Relaxed point defects in LuAuAl (P-62m)

Each is one defect in a periodic cell, named by the atoms that it adds and removes. Nearby atoms may have rearranged, and its site needn't be the most stable one. Unless it was free, the lattice is the bulk crystal's, which may come from another functional.

One Al vacancy (Al17Au18Lu18), relaxed in PBEsol:
53
Lattice="7.1037 0 -8.0139 -3.5519 6.152 -8.0139 3.5519 6.152 8.0139" pbc="T T T"
Al 4.374 4.656 -14.007
Al 1.799 6.152 -14.022
Al 4.374 7.648 -14.007
Au 3.522 6.152 -11.985
Al 4.421 4.627 -10.029
Al 1.796 6.152 -9.957
Al 4.421 7.677 -10.029
Lu 5.635 2.559 -8.022
Lu 2.08 3.644 -7.979
Lu -0.619 6.152 -7.962
Au 3.602 6.152 -7.997
Lu 6.527 6.152 -8.015
Lu 2.08 8.66 -7.979
Lu 5.635 9.745 -8.022
Au 3.548 2.068 -6.018
Au -0.097 4.026 -6.002
Au 7.133 4.088 -6.007
Al 4.464 4.661 -6.012
Al 4.464 7.643 -6.012
Au 7.133 8.216 -6.007
Au -0.097 8.278 -6.002
Au 3.548 10.236 -6.018
Lu 5.618 2.552 -4.003
Lu 2.088 3.619 -4.029
Lu -0.622 6.152 -4.043
Au 3.599 6.152 -4.028
Lu 6.519 6.152 -4.01
Lu 2.088 8.685 -4.029
Lu 5.618 9.752 -4.003
Al 1.812 6.152 -2.072
Al 0.884 1.503 -2.001
Au 3.544 2.046 -1.991
Au 0.001 4.108 -2.03
Au 7.092 4.099 -1.986
Al 4.431 4.612 -1.993
Al 8.91 6.152 -1.992
Al 4.431 7.692 -1.993
Au 0.001 8.196 -2.03
Au 7.092 8.205 -1.986
Au 3.544 10.258 -1.991
Al 0.884 10.801 -2.001
Lu 2.071 3.619 -0.027
Au 3.539 6.152 -0.036
Lu 6.488 6.152 0.003
Au 10.645 6.152 0.001
Lu 2.071 8.685 -0.027
Al 4.436 4.662 1.991
Al 1.821 6.152 1.996
Al 4.436 7.642 1.991
Lu 2.078 3.636 4.038
Au 3.558 6.152 4.005
Lu 6.501 6.152 4.004
Lu 2.078 8.668 4.038
